Relaxed surfaces of CSiN4Zr4 (R3m)

Miller indices refer to the conventional cell with roughly a = 3.2 Å, c = 79.9 Å. A slab's termination, or an adsorbate's site, needn't be the most stable one. Unless it was free, the lattice is the bulk crystal's, which may come from another functional.

A (01-12) slab (8 C, 32 N, 8 Si and 32 Zr atoms), relaxed in r2SCAN with the first 34 atoms held:
80
Lattice="3.196 0 0 0 26.7272 0 0 0 28.086" pbc="T T F"
N 0 17.584 11.832
Zr 1.598 5.452 11.917
N 0 20.429 12.029
Zr 1.598 10.844 12.29
Zr 0 24.383 12.302
Si 0 2.476 12.636
Zr 1.598 16.247 12.664
N 0 4.202 12.755
Zr 0 8.063 13.022
Zr 1.598 21.653 13.038
N 0 12.052 13.299
Si 1.598 26.658 13.385
C 1.598 1.801 13.514
N 0 14.897 13.495
N 1.598 6.59 13.845
Zr 0 18.877 13.771
N 1.598 9.433 14.042
N 0 22.866 14.047
Zr 1.598 13.409 14.317
C 0 25.967 14.262
N 1.598 17.393 14.593
Zr 0 5.261 14.678
N 1.598 20.238 14.79
Zr 0 10.653 15.051
Zr 1.598 24.192 15.064
Si 1.598 2.285 15.397
Zr 0 16.056 15.425
N 1.598 4.011 15.517
Zr 1.598 7.872 15.784
Zr 0 21.462 15.799
N 1.598 11.861 16.06
Si 0 26.467 16.146
C 0 1.61 16.275
N 1.598 14.706 16.257
Zr 0 8.516 7.659
N 1.598 7.054 8.229
N 1.598 9.885 8.479
Zr 0 19.26 8.454
N 1.598 17.783 9.029
Zr 0 5.798 9.124
N 1.598 20.636 9.245
Zr 0 10.993 9.567
N 1.598 4.393 9.749
Zr 0 16.526 9.951
Si 1.598 2.805 10.333
Zr 1.598 8.299 10.261
Zr 0 21.777 10.322
N 1.598 12.25 10.505
Si 0 26.667 10.589
N 1.598 15.137 10.708
C 0 1.96 10.759
N 0 6.792 11.025
Zr 1.598 19.071 11.033
N 0 9.643 11.247
N 1.598 23.009 11.283
Zr 0 13.622 11.458
C 1.598 26.092 11.63
N 0 6.379 16.563
Zr 1.598 18.679 16.648
N 0 9.281 16.796
N 1.598 22.655 16.823
C 1.598 25.705 16.96
Zr 0 13.217 17.055
Zr 1.598 4.916 17.447
N 0 17.167 17.396
N 0 20.088 17.596
Zr 1.598 10.531 17.762
Zr 0 24.048 17.766
Zr 1.598 15.77 18.137
Si 0 2.091 18.205
N 0 3.852 18.178
Zr 1.598 21.397 18.534
C 1.598 1.408 18.847
N 0 11.651 18.845
N 0 14.506 19.05
Si 1.598 26.358 18.955
Zr 1.598 13.028 19.638
N 0 22.514 19.629
C 0 25.47 19.667
Zr 1.598 23.945 20.344

A (10-11) slab (8 C, 32 N, 8 Si and 32 Zr atoms), relaxed in r2SCAN with the first 37 atoms held:
80
Lattice="3.196 0 0 -1.598 26.6793 0 0 0 28.5852" pbc="T T F"
Si 0 0.696 11.843
C 0 2.57 11.778
Zr 1.598 22.362 12.016
Zr 1.598 16.946 12.204
Zr 1.598 11.533 12.391
Zr 1.598 6.131 12.578
C 1.598 0.1 12.787
N 0 23.673 12.894
Zr 0 19.677 13.032
N 0 15.689 13.17
N 0 12.84 13.269
Zr 0 8.843 13.407
N 0 4.975 13.541
Si 0 3.247 13.601
Zr 1.598 25.097 13.768
N 1.598 21.136 13.905
N 1.598 18.285 14.004
Zr 1.598 14.295 14.142
N 1.598 10.312 14.28
N 1.598 7.463 14.378
C 1.598 2.666 14.544
Si 1.598 0.792 14.609
Zr 0 22.458 14.782
Zr 0 17.042 14.97
Zr 0 11.629 15.157
Zr 0 6.227 15.344
C 0 0.195 15.553
N 1.598 23.768 15.66
Zr 1.598 19.772 15.799
N 1.598 15.785 15.937
N 1.598 12.936 16.035
Zr 1.598 8.939 16.173
N 1.598 5.071 16.307
Si 1.598 3.342 16.367
Zr 0 25.193 16.534
N 0 21.232 16.671
N 0 18.381 16.77
Zr 0 19.544 7.692
Zr 0 8.762 8.021
N 1.598 21.004 8.345
N 1.598 18.132 8.418
N 1.598 7.369 8.733
N 1.598 10.206 8.699
Zr 0 22.253 9.302
Zr 0 16.961 9.46
Zr 0 11.416 9.668
Zr 0 6.217 9.754
N 1.598 23.637 10.098
Zr 1.598 19.618 10.274
N 1.598 15.657 10.361
N 1.598 4.878 10.502
N 1.598 12.759 10.473
Zr 1.598 8.808 10.637
N 0 21.072 11.107
Zr 0 25.033 11.062
N 0 18.198 11.199
Si 1.598 3.374 11.255
Zr 0 14.221 11.275
N 0 10.241 11.475
N 0 7.388 11.552
Zr 0 14.395 16.883
N 0 10.448 17.039
N 0 7.529 17.102
Si 0 0.916 17.346
C 0 2.772 17.252
Zr 1.598 22.678 17.519
Zr 1.598 17.07 17.679
Zr 1.598 11.796 17.867
C 1.598 0.15 18.111
Zr 1.598 6.159 18.139
N 0 23.878 18.483
N 0 15.903 18.718
N 0 13.031 18.824
N 0 5.163 18.958
Si 0 3.405 19.164
Zr 1.598 25.478 19.22
Zr 1.598 14.492 19.461
C 1.598 2.784 19.869
Si 1.598 1.086 20.484
C 0 0.254 20.765

A (01-15) slab (8 C, 32 N, 8 Si and 32 Zr atoms), relaxed in r2SCAN with the first 35 atoms held:
80
Lattice="3.196 0 0 1.598 27.0595 0 0 0 28.4314" pbc="T T F"
Zr 3.196 7.02 11.8
N 3.196 19.423 12.074
C 1.598 25.176 12.133
Zr 1.598 15.198 12.279
N 1.598 5.471 12.469
N 3.196 10.961 12.482
Zr 3.196 23.329 12.749
N 1.598 8.28 12.955
N 3.196 13.77 12.968
Zr 3.196 4.063 13.162
Zr 1.598 20.538 13.203
Si 1.598 1.03 13.573
Zr 1.598 12.206 13.634
Zr 3.196 17.702 13.648
N 1.598 2.735 13.868
Zr 3.196 9.389 14.083
Si 1.598 25.481 14.058
N 1.598 16.141 14.315
N 3.196 21.641 14.33
C 3.196 0.269 14.378
Zr 1.598 6.548 14.528
N 1.598 18.952 14.801
C 3.196 24.704 14.86
Zr 3.196 14.726 15.006
N 3.196 4.999 15.196
N 1.598 10.489 15.21
Zr 1.598 22.857 15.477
N 3.196 7.808 15.682
N 1.598 13.298 15.696
Zr 1.598 3.592 15.889
Zr 3.196 20.066 15.93
Si 3.196 0.559 16.3
Zr 3.196 11.735 16.361
Zr 1.598 17.23 16.376
N 3.196 2.263 16.595
N 1.598 9.131 7.793
Zr 3.196 18.63 8.39
Zr 3.196 10.192 8.598
N 1.598 17.102 8.813
Zr 1.598 7.536 9.128
N 1.598 19.918 9.322
N 3.196 5.994 9.586
Zr 3.196 15.748 9.595
N 1.598 11.417 9.739
N 3.196 8.753 10.205
N 1.598 14.289 10.21
Zr 1.598 4.711 10.43
Zr 3.196 20.933 10.514
Zr 3.196 12.712 10.802
N 3.196 3.254 10.886
Zr 1.598 18.177 10.938
Si 3.196 1.622 11.3
Si 3.196 25.847 11.274
Zr 1.598 9.895 11.365
C 1.598 0.745 11.637
N 3.196 16.615 11.552
N 1.598 22.066 11.597
Si 3.196 25.055 16.765
Zr 1.598 8.926 16.9
N 3.196 15.64 17.03
C 3.196 26.887 17.047
N 1.598 21.155 17.064
Zr 3.196 5.999 17.185
N 3.196 18.529 17.538
C 1.598 24.199 17.497
Zr 1.598 14.179 17.667
N 1.598 4.548 17.925
N 3.196 10.05 17.981
Zr 3.196 22.45 18.136
N 3.196 12.86 18.475
Zr 3.196 2.98 18.611
Zr 1.598 19.718 18.626
Zr 1.598 11.338 18.913
Si 1.598 0.092 19.05
N 1.598 1.834 19.22
Si 1.598 24.619 19.542
C 1.598 26.398 19.604
N 3.196 20.726 19.826
C 3.196 23.667 20.167
Zr 1.598 22.078 20.684

A (10-14) slab (8 C, 32 N, 8 Si and 32 Zr atoms), relaxed in r2SCAN with the first 33 atoms held:
80
Lattice="3.196 0 0 0 26.9176 0 0 0 27.8822" pbc="T T F"
Zr 1.598 22.449 11.845
Zr 1.598 8.765 11.876
Zr 0 14.263 12.046
C 0 0.004 12.157
N 1.598 4.931 12.406
Si 1.598 3.218 12.644
N 0 10.315 12.593
Zr 1.598 17.081 12.588
N 0 23.843 12.583
N 0 7.492 12.983
Zr 0 19.882 13.131
Zr 1.598 11.716 13.33
Zr 1.598 25.349 13.306
C 0 2.737 13.642
N 0 15.93 13.678
N 1.598 21.423 13.849
Si 0 0.88 13.899
Zr 1.598 6.362 14.071
N 0 13.106 14.069
N 1.598 18.598 14.241
Zr 0 9.144 14.618
Zr 0 22.828 14.586
Zr 1.598 14.643 14.788
C 1.598 0.383 14.899
N 0 5.311 15.148
N 1.598 10.695 15.334
Zr 0 17.46 15.329
N 1.598 24.222 15.325
Si 0 3.597 15.385
N 1.598 7.872 15.725
Zr 1.598 20.261 15.873
Zr 0 25.729 16.048
Zr 0 12.095 16.072
N 0 6.973 7.743
Zr 0 19.164 7.842
N 1.598 20.686 8.331
Zr 1.598 5.872 8.468
N 1.598 17.837 8.717
Zr 0 8.449 9.212
Zr 0 22.028 9.155
N 0 4.524 9.412
N 1.598 9.981 9.771
N 1.598 23.492 9.797
Zr 0 16.776 9.879
Si 0 3.053 10.226
N 1.598 7.148 10.193
Zr 1.598 19.518 10.398
Zr 0 24.968 10.614
Zr 0 11.261 10.654
C 1.598 2.328 10.879
N 1.598 15.59 10.922
Si 1.598 0.379 11.127
N 0 21.059 11.076
Zr 0 5.957 11.311
N 1.598 12.683 11.325
N 0 18.211 11.463
C 1.598 3.105 16.322
N 1.598 16.326 16.449
Si 1.598 1.277 16.611
N 0 21.856 16.576
N 1.598 13.503 16.847
Zr 0 6.597 16.966
N 0 18.95 16.982
Zr 1.598 9.654 17.289
Zr 1.598 23.344 17.287
C 0 0.6 17.462
Zr 0 15.033 17.524
N 1.598 5.626 17.805
Zr 1.598 17.76 18.039
N 0 24.623 18.131
Si 1.598 3.909 18.155
N 0 11.055 18.15
Zr 1.598 26.273 18.693
Zr 1.598 12.497 18.758
C 0 3.341 18.919
N 0 16.713 19.217
N 0 13.874 19.584
Si 0 1.719 19.724
C 1.598 0.932 20.108
Zr 1.598 15.389 20.069

A (01-18) slab (8 C, 32 N, 8 Si and 32 Zr atoms), relaxed in r2SCAN with the first 34 atoms held:
80
Lattice="3.196 0 0 0 27.6661 0 0 0 26.9494" pbc="T T F"
Zr 0 8.076 11.4
Zr 0 22.079 11.447
Zr 1.598 5.204 11.562
Zr 1.598 19.257 11.623
Zr 0 16.39 11.787
N 0 3.597 12.075
N 1.598 14.772 12.296
Zr 1.598 2.128 12.625
N 1.598 9.059 12.629
Si 0 26.736 12.736
N 0 6.344 12.835
Zr 0 13.296 12.845
N 0 20.244 12.853
Si 1.598 24.092 12.961
N 1.598 17.521 13.057
N 0 0.737 13.197
N 1.598 11.807 13.39
C 1.598 25.899 13.462
C 0 23.239 13.683
Zr 0 10.185 13.898
Zr 1.598 7.338 14.067
Zr 1.598 21.341 14.114
Zr 0 4.466 14.23
Zr 0 18.518 14.29
Zr 1.598 15.652 14.454
N 1.598 2.859 14.742
N 0 14.033 14.964
Zr 0 1.39 15.293
N 0 8.321 15.297
Si 1.598 25.997 15.403
N 1.598 5.606 15.503
Zr 1.598 12.557 15.512
N 1.598 19.505 15.521
Si 0 23.353 15.629
N 0 7.679 7.775
N 1.598 18.83 8.021
Zr 1.598 8.659 8.683
Zr 0 5.963 8.948
Zr 0 19.843 8.908
Zr 1.598 17.114 9.188
N 1.598 4.378 9.263
N 0 15.52 9.518
N 0 9.772 9.933
Zr 0 3.022 9.976
N 1.598 7.068 10.137
Zr 1.598 14.126 10.236
N 1.598 20.911 10.193
Si 0 24.662 10.234
N 1.598 1.517 10.292
N 0 18.25 10.363
Si 1.598 27.513 10.524
N 0 12.606 10.692
C 0 26.606 10.787
Zr 1.598 10.949 11.12
C 1.598 23.894 11.12
N 0 16.77 15.738
N 1.598 0.011 15.897
N 0 11.066 16.087
C 0 25.179 16.073
C 1.598 22.455 16.278
Zr 1.598 9.437 16.55
Zr 0 20.64 16.718
Zr 1.598 3.656 16.822
Zr 0 6.597 16.819
Zr 1.598 17.807 17.036
Zr 0 14.818 17.053
N 0 2.148 17.418
N 1.598 13.302 17.696
Zr 1.598 0.516 17.958
N 1.598 7.601 18.02
Zr 0 11.775 18.119
Si 0 25.261 18.083
N 0 18.804 18.246
Si 1.598 22.68 18.326
N 0 26.975 18.442
C 1.598 24.449 18.562
N 1.598 10.344 18.77
C 0 21.682 18.877
Zr 0 8.788 19.052
Zr 1.598 20.067 19.223
